Relaxed structures from a DFT study of the etch step (*Ge)2(*GeH)Ge(OH) + HCl(g) → (*Ge)2(*GeH)GeCl + H2O(g) (HCl replacing OH) on Ge(100)-(2×1), with one OH and one H on each dimer, and every OH on the same side of the row

They can include metastable forms, forms that only their symmetry keeps from distorting, and reference structures, such as a clean host or a free molecule. Many lattices were held, and may come from another functional. Learned potentials proposed many of the starting structures, and made any amorphous part.

A slab (1 Cl, 56 Ge, 25 H and 4 O atoms), relaxed in r2SCAN+rVV10 with the first 32 atoms held:
86
Lattice="11.3135 0 0 0 11.3135 0 0 0 27.5" pbc="T T F"
H 3.679 0.85 6.012
H 9.329 0.845 6
H 4.81 1.982 6.005
H 10.466 1.981 6.005
H 0.845 3.673 6
H 6.507 3.678 6.012
H 1.98 4.81 6.005
H 7.639 4.811 6.005
H 3.673 6.502 6
H 9.335 6.507 6.012
H 4.809 7.637 6.005
H 10.467 7.639 6.005
H 0.85 9.335 6.012
H 6.502 9.33 6
H 1.982 10.467 6.005
H 7.637 10.466 6.005
Ge 2.828 0 6.94
Ge 8.485 0 6.94
Ge 0 2.828 6.94
Ge 5.657 2.828 6.94
Ge 2.828 5.657 6.94
Ge 8.485 5.657 6.94
Ge 0 8.485 6.94
Ge 5.657 8.485 6.94
Ge 1.414 1.414 8.354
Ge 7.071 1.414 8.354
Ge 4.243 4.243 8.354
Ge 9.899 4.243 8.354
Ge 1.414 7.071 8.354
Ge 7.071 7.071 8.354
Ge 4.243 9.899 8.354
Ge 9.899 9.899 8.354
Ge 11.289 0.021 9.765
Ge 8.497 2.81 9.764
Ge 2.808 2.851 9.766
Ge 0.024 5.642 9.765
Ge 5.632 5.679 9.767
Ge 2.845 8.458 9.762
Ge 8.467 8.505 9.768
Ge 5.684 11.296 9.761
Ge 4.259 1.425 11.094
Ge 7.064 4.242 11.105
Ge 9.913 7.086 11.106
Ge 1.403 9.884 11.094
Ge 9.886 1.413 11.254
Ge 1.42 4.253 11.26
Ge 4.23 7.062 11.263
Ge 7.073 9.902 11.259
Ge 2.861 11.28 12.423
Ge 5.64 2.85 12.501
Ge 8.51 5.644 12.453
Ge 0.007 8.487 12.51
Ge 8.482 0.001 12.732
Ge 11.302 2.838 12.692
Ge 5.647 8.485 12.702
Ge 2.815 5.666 12.75
Ge 1.496 1.324 13.911
Ge 6.984 1.485 14.029
Ge 9.842 4.321 14.032
Ge 7.158 7.006 13.971
Ge 4.17 9.96 14.024
Ge 4.273 4.178 14.088
Ge 1.332 7.134 14.074
Ge 9.963 9.841 14.067
Ge 3.326 2.235 15.241
Ge 6.243 5.114 15.215
Ge 0.589 10.813 15.238
Ge 5.137 0.497 15.301
Ge 7.994 3.323 15.289
Ge 10.789 6.167 15.332
Ge 9.007 7.941 15.281
Ge 2.322 8.993 15.306
O 2.685 5.447 16.478
H 5.493 0.127 16.756
H 8.326 3.003 16.762
H 2.561 4.533 16.798
H 11.116 5.789 16.788
H 2.698 8.67 16.768
O 0.366 0.288 16.858
O 2.702 2.677 16.889
H 3.481 5.749 16.936
O 8.539 8.482 16.933
H 1.991 2.067 17.14
Cl 5.896 5.819 17.302
H 7.908 7.864 17.326
H 11.256 11.018 17.5

A slab (1 Cl, 56 Ge, 25 H and 4 O atoms), relaxed in r2SCAN+rVV10 with the first 32 atoms held:
86
Lattice="11.3135 0 0 0 11.3135 0 0 0 27.5" pbc="T T F"
H 3.679 0.85 6.012
H 9.329 0.845 6
H 4.81 1.982 6.005
H 10.466 1.981 6.005
H 0.845 3.673 6
H 6.507 3.678 6.012
H 1.98 4.81 6.005
H 7.639 4.811 6.005
H 3.673 6.502 6
H 9.335 6.507 6.012
H 4.809 7.637 6.005
H 10.467 7.639 6.005
H 0.85 9.335 6.012
H 6.502 9.33 6
H 1.982 10.467 6.005
H 7.637 10.466 6.005
Ge 2.828 0 6.94
Ge 8.485 0 6.94
Ge 0 2.828 6.94
Ge 5.657 2.828 6.94
Ge 2.828 5.657 6.94
Ge 8.485 5.657 6.94
Ge 0 8.485 6.94
Ge 5.657 8.485 6.94
Ge 1.414 1.414 8.354
Ge 7.071 1.414 8.354
Ge 4.243 4.243 8.354
Ge 9.899 4.243 8.354
Ge 1.414 7.071 8.354
Ge 7.071 7.071 8.354
Ge 4.243 9.899 8.354
Ge 9.899 9.899 8.354
Ge 11.295 0.023 9.768
Ge 2.801 2.85 9.765
Ge 8.519 2.812 9.765
Ge 0.01 5.631 9.763
Ge 5.638 5.68 9.763
Ge 2.851 8.48 9.769
Ge 8.465 8.5 9.766
Ge 5.671 11.282 9.761
Ge 4.225 1.394 11.09
Ge 7.097 4.263 11.094
Ge 9.895 7.065 11.108
Ge 1.425 9.919 11.117
Ge 9.907 1.416 11.266
Ge 1.392 4.232 11.258
Ge 4.245 7.077 11.252
Ge 7.064 9.888 11.255
Ge 5.702 2.784 12.4
Ge 2.812 0.031 12.532
Ge 8.474 5.68 12.522
Ge 0.032 8.457 12.451
Ge 2.803 5.67 12.677
Ge 5.649 8.485 12.736
Ge 8.491 11.295 12.693
Ge 11.304 2.83 12.762
Ge 4.309 4.137 13.863
Ge 7.015 1.464 13.999
Ge 1.337 7.12 14.04
Ge 9.98 9.798 13.954
Ge 4.153 9.962 14.047
Ge 1.459 1.359 14.144
Ge 9.816 4.325 14.067
Ge 7.141 7.05 14.114
Ge 6.182 5.036 15.122
Ge 3.464 2.323 15.242
Ge 5.178 0.49 15.285
Ge 7.968 3.296 15.304
Ge 10.804 6.162 15.341
Ge 9.083 7.985 15.324
Ge 2.301 8.979 15.309
Ge 0.488 10.726 15.299
H 5.549 0.176 16.752
H 8.243 2.928 16.77
H 11.219 5.8 16.779
H 2.678 8.599 16.758
O 3.456 3.187 16.869
O 5.326 5.302 16.851
O 8.888 8.789 16.914
O 11.239 11.118 16.956
H 4.749 4.537 17.098
H 10.533 10.501 17.207
H 6.149 5.481 17.472
H 8.547 8.115 17.534
H 3.12 2.646 17.594
Cl 7.898 5.94 17.751

A slab (1 Cl, 56 Ge, 23 H and 3 O atoms), relaxed in r2SCAN+rVV10 with the first 32 atoms held:
83
Lattice="11.3135 0 0 0 11.3135 0 0 0 27.5" pbc="T T F"
H 3.678 0.85 6.012
H 9.329 0.845 6
H 4.81 1.982 6.005
H 10.466 1.981 6.005
H 0.845 3.673 6
H 6.507 3.678 6.011
H 1.98 4.81 6.005
H 7.639 4.81 6.005
H 3.673 6.502 6
H 9.335 6.507 6.012
H 4.809 7.638 6.005
H 10.467 7.639 6.005
H 0.85 9.335 6.012
H 6.502 9.33 6
H 1.982 10.467 6.005
H 7.637 10.466 6.005
Ge 2.828 0 6.94
Ge 8.485 0 6.94
Ge 0 2.828 6.94
Ge 5.657 2.828 6.94
Ge 2.828 5.657 6.94
Ge 8.485 5.657 6.94
Ge 0 8.485 6.94
Ge 5.657 8.485 6.94
Ge 1.414 1.414 8.354
Ge 7.071 1.414 8.354
Ge 4.243 4.243 8.354
Ge 9.899 4.243 8.354
Ge 1.414 7.071 8.354
Ge 7.071 7.071 8.354
Ge 4.243 9.899 8.354
Ge 9.899 9.899 8.354
Ge 11.29 0.022 9.767
Ge 8.498 2.808 9.768
Ge 2.808 2.852 9.767
Ge 0.025 5.639 9.763
Ge 5.634 5.678 9.767
Ge 2.845 8.461 9.766
Ge 8.465 8.507 9.766
Ge 5.68 11.298 9.763
Ge 4.249 1.421 11.103
Ge 7.061 4.24 11.11
Ge 9.909 7.078 11.099
Ge 1.41 9.895 11.101
Ge 9.891 1.412 11.26
Ge 1.416 4.246 11.261
Ge 4.237 7.066 11.262
Ge 7.071 9.903 11.258
Ge 5.646 2.835 12.505
Ge 8.508 5.644 12.456
Ge 0.001 8.49 12.492
Ge 2.853 11.292 12.455
Ge 8.48 0.002 12.732
Ge 11.311 2.828 12.707
Ge 2.823 5.658 12.738
Ge 5.651 8.489 12.706
Ge 1.5 1.334 13.969
Ge 6.987 1.481 14.047
Ge 9.838 4.313 14.03
Ge 7.158 7.006 13.976
Ge 1.336 7.144 14.046
Ge 4.179 9.967 14.036
Ge 4.285 4.167 14.081
Ge 9.966 9.835 14.054
Ge 6.234 5.124 15.228
Ge 5.139 0.503 15.321
Ge 3.334 2.26 15.302
Ge 7.987 3.333 15.298
Ge 10.795 6.166 15.31
Ge 9.013 7.944 15.279
Ge 2.324 8.995 15.302
Ge 0.569 10.799 15.258
H 5.514 0.117 16.767
H 8.328 3.01 16.768
H 11.16 5.789 16.762
H 2.695 8.637 16.758
O 0.269 0.184 16.897
O 8.564 8.491 16.933
O 2.789 2.712 16.95
H 2.096 2.105 17.247
Cl 5.866 5.826 17.284
H 7.931 7.881 17.335
H 11.085 10.898 17.467

A slab (1 Cl, 56 Ge, 23 H and 3 O atoms), relaxed in r2SCAN+rVV10 with the first 32 atoms held:
83
Lattice="11.3135 0 0 0 11.3135 0 0 0 27.5" pbc="T T F"
H 3.679 0.85 6.012
H 9.329 0.845 6
H 4.81 1.982 6.005
H 10.466 1.981 6.005
H 0.845 3.673 6
H 6.507 3.678 6.012
H 1.98 4.81 6.005
H 7.639 4.811 6.005
H 3.673 6.502 6
H 9.335 6.507 6.012
H 4.809 7.637 6.005
H 10.467 7.639 6.005
H 0.85 9.335 6.012
H 6.502 9.33 6
H 1.982 10.467 6.005
H 7.637 10.466 6.005
Ge 2.828 0 6.94
Ge 8.485 0 6.94
Ge 0 2.828 6.94
Ge 5.657 2.828 6.94
Ge 2.828 5.657 6.94
Ge 8.485 5.657 6.94
Ge 0 8.485 6.94
Ge 5.657 8.485 6.94
Ge 1.414 1.414 8.354
Ge 7.071 1.414 8.354
Ge 4.243 4.243 8.354
Ge 9.899 4.243 8.354
Ge 1.414 7.071 8.354
Ge 7.071 7.071 8.354
Ge 4.243 9.899 8.354
Ge 9.899 9.899 8.354
Ge 11.29 0.021 9.764
Ge 8.497 2.808 9.768
Ge 2.807 2.852 9.766
Ge 0.026 5.64 9.763
Ge 5.634 5.677 9.766
Ge 2.846 8.459 9.764
Ge 8.466 8.506 9.767
Ge 5.683 11.296 9.762
Ge 4.253 1.421 11.096
Ge 7.06 4.238 11.11
Ge 9.909 7.078 11.101
Ge 1.409 9.892 11.096
Ge 9.89 1.41 11.256
Ge 1.416 4.246 11.26
Ge 4.237 7.063 11.261
Ge 7.073 9.902 11.259
Ge 2.857 11.289 12.439
Ge 5.644 2.833 12.505
Ge 8.508 5.642 12.456
Ge -0.001 8.491 12.493
Ge 8.481 0 12.733
Ge 11.308 2.828 12.701
Ge 2.823 5.656 12.738
Ge 5.653 8.486 12.705
Ge 1.504 1.333 13.944
Ge 6.988 1.48 14.044
Ge 9.838 4.31 14.03
Ge 7.16 7.003 13.976
Ge 1.335 7.142 14.042
Ge 4.179 9.967 14.025
Ge 4.282 4.162 14.085
Ge 9.965 9.835 14.062
Ge 6.233 5.122 15.226
Ge 0.583 10.804 15.241
Ge 5.135 0.503 15.313
Ge 3.324 2.25 15.297
Ge 7.985 3.331 15.295
Ge 10.798 6.162 15.31
Ge 9.012 7.939 15.285
Ge 2.326 8.994 15.293
H 5.506 0.113 16.759
H 8.326 3.007 16.765
H 11.168 5.783 16.76
H 2.697 8.643 16.751
O 0.328 0.229 16.874
O 2.745 2.658 16.944
O 8.553 8.472 16.939
H 2.039 2.044 17.197
Cl 5.866 5.826 17.282
H 7.914 7.861 17.33
H 11.197 10.947 17.489
